Relaxed surfaces of Zr2VAl3 (R-3m)

Miller indices refer to the conventional cell with roughly a = 5.3 Å, c = 12.9 Å. A slab's termination, or an adsorbate's site, needn't be the most stable one. Unless it was free, the lattice is the bulk crystal's, which may come from another functional.

A (10-11) slab (18 Al, 6 V and 12 Zr atoms), relaxed in PBEsol with the first 12 atoms held:
36
Lattice="5.283 0 0 0 9.1332 0 0 0 26.3345" pbc="T T F"
Zr 0 1.57 11.813
Zr 2.641 6.137 11.813
Al 2.641 0.009 12.366
Al 0 4.575 12.366
Zr 2.641 3.014 12.919
Zr 0 7.58 12.919
Al 1.321 0.773 14.522
Al 3.962 0.773 14.522
V 0 3.056 14.522
Al 1.321 5.339 14.522
Al 3.962 5.339 14.522
V 2.641 7.622 14.522
Zr 2.641 0.051 7.756
Zr 0 4.618 7.756
Al 2.641 3.058 7.874
Al 0 7.625 7.874
Zr 0 1.512 8.754
Zr 2.641 6.079 8.754
V 2.641 1.493 10.147
V 0 6.06 10.147
Al 1.338 3.791 10.198
Al 3.945 3.791 10.198
Al 1.304 8.357 10.198
Al 3.979 8.357 10.198
Zr 2.641 3.104 16.137
Zr 0 7.671 16.137
Al 0 1.55 16.657
Al 2.641 6.116 16.657
Zr 0 4.511 17.314
Zr 2.641 9.077 17.314
V 2.641 4.478 18.606
V 0 9.045 18.606
Al 1.335 2.232 18.844
Al 3.948 2.232 18.844
Al 1.307 6.799 18.844
Al 3.976 6.799 18.844

A (02-21) slab (36 Al, 12 V and 24 Zr atoms), relaxed in PBEsol:
72
Lattice="9.1332 0 0 3.0558 10.1144 0 0 0 28.5151" pbc="T T F"
V 4.498 1.416 7.904
Al 2.134 2.12 8.491
Zr 10.628 5.087 8.518
Al 3.851 7.115 8.517
Zr 3.05 10.086 8.504
Al 6.913 2.058 8.596
Al 9.197 9.638 8.583
Al 7.654 4.626 8.666
Al 8.39 7.079 8.655
Zr 4.577 4.078 9.045
Zr 6.141 9.243 9.047
V 9.132 2.765 9.842
V 10.685 7.81 9.772
Zr 4.534 1.391 10.588
Zr 6.054 6.449 10.553
Al 1.532 0.919 10.86
Al 2.293 3.444 10.867
Al 6.843 3.456 10.871
Al 3.062 5.985 10.853
Al 3.822 8.492 10.85
Al 8.388 8.499 10.865
Zr 7.643 0.449 11.148
Zr 9.178 5.505 11.18
V 4.573 4.161 11.973
V 6.089 9.175 11.974
Zr 9.077 2.774 12.839
Zr 10.605 7.837 12.85
Al 6.078 2.311 13.145
Al 2.303 4.827 13.133
Al 6.843 4.833 13.133
Al 7.606 7.357 13.13
Al 3.824 9.879 13.125
Al 8.366 9.881 13.143
Zr 3.069 1.832 13.423
Zr 4.599 6.888 13.414
V 7.605 0.462 14.258
V 9.133 5.519 14.258
Zr 4.534 4.15 15.101
Zr 6.065 9.205 15.092
Al 0.767 1.157 15.372
Al 5.31 1.158 15.39
Al 1.527 3.68 15.386
Al 2.29 6.204 15.383
Al 6.83 6.21 15.382
Al 3.055 8.727 15.371
Zr 7.662 3.201 15.665
Zr 9.19 8.263 15.676
V 3.044 1.862 16.541
V 4.561 6.877 16.542
Zr 9.089 5.532 17.335
Zr 7.568 0.475 17.367
Al 2.29 7.582 17.644
Al 6.84 7.594 17.648
Al 4.546 0.004 17.655
Al 5.311 2.546 17.665
Al 9.878 2.538 17.65
Al 6.071 5.052 17.662
Zr 4.6 9.646 17.927
Zr 3.08 4.589 17.962
V 7.581 3.228 18.743
V 9.135 8.273 18.673
Zr 2.992 1.794 19.468
Zr 4.556 6.959 19.47
Al 10.613 6.412 19.85
Al 9.069 1.399 19.932
Al 9.876 3.958 19.861
Al 11.353 8.98 19.919
Zr 6.083 0.952 20.011
Al 5.282 3.923 19.998
Zr 7.639 5.95 19.997
Al 7 8.918 20.024
V 4.635 9.622 20.611

A (11-20) slab (24 Al, 8 V and 16 Zr atoms, net moment 3.2 μB), relaxed in PBEsol:
48
Lattice="9.1332 0 0 3.0558 8.625 0 0 0 25.5659" pbc="T T F"
Al 3.762 4.145 7.63
Al 8.427 4.48 7.63
Al 7.636 2.184 8.765
Al 4.553 6.441 8.765
Zr 4.643 1.707 8.971
Zr 1.486 2.799 8.978
V 6.095 4.313 8.981
Zr 10.703 5.826 8.978
Zr 7.546 6.918 8.971
V 0 0 9.057
Al 2.351 0.02 9.987
Al 9.838 8.605 9.987
Al 3.828 4.348 10.224
Al 8.361 4.277 10.224
V 4.567 0 11.325
Zr 9.185 1.597 11.426
Zr 6.06 2.707 11.45
Zr 6.129 5.918 11.45
Zr 3.004 7.028 11.426
Al 3.054 2.159 11.481
V 1.528 4.313 11.458
Al 9.135 6.466 11.481
Al 6.84 0.021 12.713
Al 5.349 8.604 12.713
Al 3.821 4.292 12.853
Al 8.368 4.333 12.853
V 0 0 14.107
Zr 4.601 1.606 14.116
Al 7.607 2.153 14.084
Zr 1.476 2.715 14.14
Zr 10.713 5.91 14.14
Al 4.582 6.472 14.084
Zr 7.588 7.019 14.116
V 6.095 4.313 14.241
Al 2.3 0.036 15.342
Al 9.889 8.589 15.342
Al 3.879 4.333 15.579
Al 8.31 4.292 15.579
V 1.528 4.313 16.509
V 4.567 0 16.585
Zr 9.175 1.514 16.588
Zr 6.018 2.605 16.595
Zr 6.171 6.02 16.595
Zr 3.014 7.111 16.588
Al 3.025 2.128 16.801
Al 9.164 6.497 16.801
Al 6.899 0.168 17.936
Al 5.29 8.457 17.936

A (11-23) slab (30 Al, 10 V and 20 Zr atoms, net moment 1.2 μB), relaxed in PBEsol:
60
Lattice="9.1503 0 0 -3.0501 10.1006 0 0 0 26.2568" pbc="T T F"
Al 4.581 8.406 7.625
Al 4.011 2.554 8.541
Zr 1.566 4.498 8.526
Al 6.821 7.495 8.54
Zr 0.037 9.654 8.514
Al 8.31 2.399 8.558
Al 2.358 7.554 8.554
V 7.582 4.857 8.849
V -3.003 9.986 8.828
Zr 6.117 0.373 8.987
Zr 4.534 5.469 9.005
Al 1.548 1.845 9.746
Al -0.001 6.865 9.694
Zr 6.109 3.255 10.647
Zr 4.589 8.302 10.66
V 3.056 3.738 10.757
V 1.482 8.778 10.761
Al 3.814 1.21 10.877
Al 8.395 1.17 10.904
Al 2.273 6.247 10.874
Al 6.845 6.23 10.89
Zr -0.001 4.102 11.079
Zr -1.493 9.133 11.076
Al 6.093 0.438 12.008
Al 4.562 5.515 12.014
Zr 0.002 6.912 12.835
Zr 1.517 1.849 12.873
V 7.625 2.287 13.128
Al 2.283 4.803 13.126
Al 6.864 4.814 13.12
V 6.1 7.337 13.128
Al 0.767 9.872 13.131
Al 5.336 9.861 13.137
Zr 4.584 2.726 13.383
Zr 3.048 7.763 13.422
Al 0.008 4.136 14.249
Al -1.512 9.16 14.243
Zr 6.101 0.473 15.178
Zr 4.543 5.542 15.181
Al 2.286 3.364 15.38
Al 6.855 3.404 15.352
Al 0.777 8.428 15.383
Al 5.355 8.445 15.367
V 3.045 0.836 15.5
V 1.569 5.897 15.495
Zr -0.009 1.319 15.609
Zr -1.538 6.373 15.597
Al 4.552 2.729 16.511
Al 3.051 7.81 16.562
Zr -0.017 4.201 17.27
Zr -1.484 9.206 17.252
V 6.053 4.689 17.429
V 4.618 9.818 17.408
Zr 4.534 0.076 17.731
Al 2.089 2.02 17.716
Al 6.941 2.176 17.699
Zr 3.014 5.021 17.742
Al 0.692 7.121 17.703
Al 5.38 7.18 17.717
Al -1.531 6.269 18.632

A (01-12) slab (18 Al, 6 V and 12 Zr atoms), relaxed in PBEsol with the first 12 atoms held:
36
Lattice="5.283 0 0 0 10.5511 0 0 0 25.2411" pbc="T T F"
Zr 2.641 3.99 11.233
Zr 2.641 9.265 11.233
Al 1.321 1.315 12.142
Al 3.962 1.315 12.142
Al 1.321 6.591 12.142
Al 3.962 6.591 12.142
Zr 0 3.916 13.05
Zr 0 9.192 13.05
V 2.641 2.63 14.008
Al 2.641 5.268 14.008
V 2.641 7.906 14.008
Al 2.641 10.544 14.008
Zr 0 1.272 7.75
Zr 0 6.548 7.75
Al 1.346 3.958 8.373
Al 3.937 3.958 8.373
Al 1.346 9.234 8.373
Al 3.937 9.234 8.373
Zr 2.641 1.244 9.335
Zr 2.641 6.519 9.335
V 0 0.072 10.204
V 0 5.347 10.204
Al 0 2.7 10.282
Al 0 7.975 10.282
Zr 0 1.337 15.002
Zr 0 6.613 15.002
Al 1.307 3.933 15.82
Al 3.976 3.933 15.82
Al 1.307 9.208 15.82
Al 3.976 9.208 15.82
Zr 2.641 1.396 16.728
Zr 2.641 6.672 16.728
V 0 0.104 17.559
V 0 5.38 17.559
Al 0 2.631 17.765
Al 0 7.907 17.765

A (21-31) slab (36 Al, 12 V and 24 Zr atoms, net moment 1.9 μB), relaxed in PBEsol:
72
Lattice="10.5511 0 0 2.6155 11.5063 0 0 0 25.2837" pbc="T T F"
Al 6.716 9.294 7.66
Zr 3.968 2.809 8.009
Zr 9.225 2.784 7.989
Al 2.647 0.007 8.302
Al 7.884 0.015 8.286
Al 9.121 5.932 8.325
Al 3.864 5.898 8.352
V 5.284 0.048 8.588
V 10.507 0.153 8.61
Al 1.378 2.16 9.15
Zr 4.038 8.805 9.122
Zr 9.208 8.851 9.099
Al 6.621 2.131 9.176
Zr 11.823 6.902 9.51
Zr 6.532 6.987 9.509
Al 11.817 9.916 9.948
V 2.685 4.229 10.023
V 7.968 4.217 9.985
Al 5.298 4.292 10.101
Al 10.56 4.279 10.099
Al 6.544 10.032 10.133
Zr 4.026 1.567 10.694
Zr 9.29 1.567 10.672
Al 9.181 6.341 10.923
Al 3.933 6.35 10.935
Zr 3.904 11.178 11.116
Zr 9.178 11.187 11.123
V 10.55 8.427 11.696
V 5.241 8.467 11.743
Al 1.335 2.733 11.779
Al 6.611 2.744 11.786
Al 2.617 8.481 11.769
Al 7.892 8.482 11.798
Zr 1.329 5.777 12.388
Zr 6.6 5.772 12.407
Al 11.84 10.596 12.577
Al 6.588 10.602 12.707
Zr 3.932 3.916 12.896
Zr 9.212 3.92 12.877
Al 2.644 1.211 13.514
Al 7.92 1.21 13.486
V 10.571 1.225 13.54
Al 9.201 6.948 13.498
Al 3.926 6.96 13.505
V 5.262 1.265 13.588
Zr 3.972 10.02 14.168
Zr 9.25 10.012 14.161
Al 1.327 3.342 14.349
Al 6.63 3.352 14.361
Zr 6.522 8.125 14.612
Zr 11.786 8.126 14.59
Al 5.252 5.414 15.184
Al 10.514 5.4 15.183
Al 11.883 11.166 15.151
V 2.575 5.463 15.261
V 7.844 5.475 15.299
Al 6.61 11.282 15.336
Zr 9.279 2.705 15.774
Zr 3.989 2.79 15.774
Al 3.883 7.532 16.134
Al 9.191 7.562 16.107
Zr 6.604 0.841 16.185
Zr 1.222 0.887 16.162
V 5.305 9.54 16.674
V 10.528 9.644 16.696
Al 1.396 3.794 16.932
Al 6.691 3.761 16.958
Al 2.613 9.685 16.981
Al 7.928 9.677 16.997
Zr 6.586 6.908 17.295
Zr 11.844 6.884 17.275
Al 9.096 0.399 17.623

A (12-32) slab (42 Al, 14 V and 28 Zr atoms), relaxed in PBEsol with the first 30 atoms held:
84
Lattice="9.1332 0 0 -3.0558 13.6392 0 0 0 26.2641" pbc="T T F"
Al 0.755 3.75 11.247
Al 5.322 3.75 11.247
Al -0.773 10.57 11.247
Al 3.794 10.57 11.247
Zr 2.996 5.787 11.654
Zr 6.035 12.607 11.654
V 3.039 2.727 12.083
Al -0.009 6.137 12.083
V 6.077 9.547 12.083
Al 3.03 12.957 12.083
Zr 6.12 6.487 12.511
Zr 0.025 13.306 12.511
Al 0.755 1.704 12.918
Al 5.322 1.704 12.918
Al -0.773 8.524 12.918
Al 3.794 8.524 12.918
Zr 7.563 3.741 13.324
Zr 1.469 10.56 13.324
V 7.605 0.681 13.753
Al 4.558 4.091 13.753
V 1.511 7.5 13.753
Al -1.536 10.91 13.753
Zr 1.553 4.44 14.182
Zr 4.592 11.26 14.182
Al -0.773 6.477 14.588
Al 3.794 6.477 14.588
Al -2.3 13.297 14.588
Al 2.266 13.297 14.588
Zr 2.996 1.694 14.995
Zr 6.035 8.514 14.995
Zr 7.514 5.763 7.817
Zr 1.42 12.583 7.817
Al 6.815 1.009 7.911
Al 2.328 1.179 7.942
Al 0.721 7.829 7.911
Al 5.367 7.999 7.942
Zr -0.128 2.969 8.473
Zr 2.911 9.788 8.473
Al 6.096 3.354 8.726
Al 0.001 10.173 8.726
V 9.086 0.141 8.877
V 2.992 6.96 8.877
Zr 3.042 3.77 9.317
Zr 6.08 10.589 9.317
Al 0.767 5.751 9.476
Al 3.806 12.571 9.476
Al 5.278 5.813 9.596
Al -0.816 12.633 9.596
Zr 4.512 1.012 9.972
Zr -1.583 7.832 9.972
V 7.608 4.802 10.35
V 1.513 11.622 10.35
Al 1.556 1.382 10.45
Al 4.595 8.201 10.45
Zr 7.636 1.688 10.851
Zr 1.541 8.507 10.851
Al -0.01 2.033 15.424
Al 3.029 8.853 15.424
V 6.079 5.442 15.513
V -0.016 12.262 15.513
Zr 6.145 2.387 15.864
Zr 0.05 9.207 15.864
Al -0.762 4.417 16.24
Al 3.809 4.4 16.227
Al -2.286 11.22 16.227
Al 2.277 11.237 16.24
Zr 1.465 6.462 16.64
Zr 4.504 13.282 16.64
V 1.559 3.439 16.989
V 4.598 10.258 16.989
Al 4.494 0.052 17.128
Al 7.533 6.871 17.128
Zr 1.589 0.337 17.385
Zr 4.628 7.156 17.385
Al 8.528 2.306 17.991
Al 3.729 2.429 18.001
Al 2.433 9.125 17.991
Al 6.768 9.249 18.001
Zr 6.124 4.373 18.151
Zr 0.029 11.192 18.151
V 6.148 1.559 18.449
V 0.054 8.379 18.449
Al 3.103 4.978 18.644
Al 6.142 11.797 18.644

A (01-12) slab (36 Al, 12 V and 24 Zr atoms), relaxed in PBEsol:
72
Lattice="10.5511 0 0 0 10.5659 0 0 0 26.199" pbc="T T F"
Al 5.219 2.635 7.483
Al 10.495 2.635 7.483
V 2.449 2.634 7.802
V 7.724 2.634 7.802
Zr 1.288 0.095 8.586
Zr 6.564 0.095 8.586
Zr 1.287 5.185 8.586
Zr 6.563 5.185 8.586
Al 3.944 6.653 9.344
Al 9.219 6.653 9.344
Al 3.982 1.306 9.422
Al 9.258 1.306 9.422
Al 3.982 3.973 9.418
Al 9.257 3.973 9.418
Al 3.956 9.2 9.354
Al 9.231 9.2 9.354
Zr 1.278 2.64 10.266
Zr 6.554 2.64 10.266
Zr 1.234 7.918 10.299
Zr 6.509 7.918 10.299
V 0.061 5.327 11.158
V 5.337 5.327 11.158
V 0.05 10.541 11.186
V 5.326 10.541 11.186
Al 2.692 5.313 11.251
Al 7.967 5.313 11.251
Al 2.683 10.533 11.251
Al 7.959 10.533 11.251
Zr 3.966 2.635 12.208
Zr 9.242 2.635 12.208
Zr 3.989 7.926 12.184
Zr 9.265 7.926 12.184
Al 1.315 1.321 13.099
Al 6.591 1.321 13.099
Al 1.302 3.977 13.095
Al 6.577 3.977 13.095
Al 1.315 6.604 13.099
Al 6.591 6.604 13.099
Al 1.328 9.23 13.104
Al 6.604 9.23 13.104
Zr 3.94 0.007 13.991
Zr 9.215 0.007 13.991
Zr 3.917 5.282 14.015
Zr 9.192 5.282 14.015
Al 5.222 2.675 14.948
Al 10.498 2.675 14.948
Al 5.214 7.894 14.948
Al 10.49 7.894 14.948
V 2.58 2.667 15.013
V 7.856 2.667 15.013
V 2.569 7.88 15.041
V 7.844 7.88 15.041
Zr 1.352 0.001 15.933
Zr 6.628 0.001 15.933
Zr 1.397 5.289 15.9
Zr 6.672 5.289 15.9
Al 3.924 1.335 16.777
Al 9.199 1.335 16.777
Al 3.95 4.007 16.845
Al 9.226 4.007 16.845
Al 3.924 9.235 16.781
Al 9.2 9.235 16.781
Al 3.962 6.555 16.855
Al 9.238 6.555 16.855
Zr 1.342 2.547 17.613
Zr 6.618 2.547 17.613
Zr 1.343 8.022 17.613
Zr 6.619 8.022 17.613
V 0.182 0.007 18.397
V 5.457 0.007 18.397
Al 2.687 0.006 18.716
Al 7.963 0.006 18.716
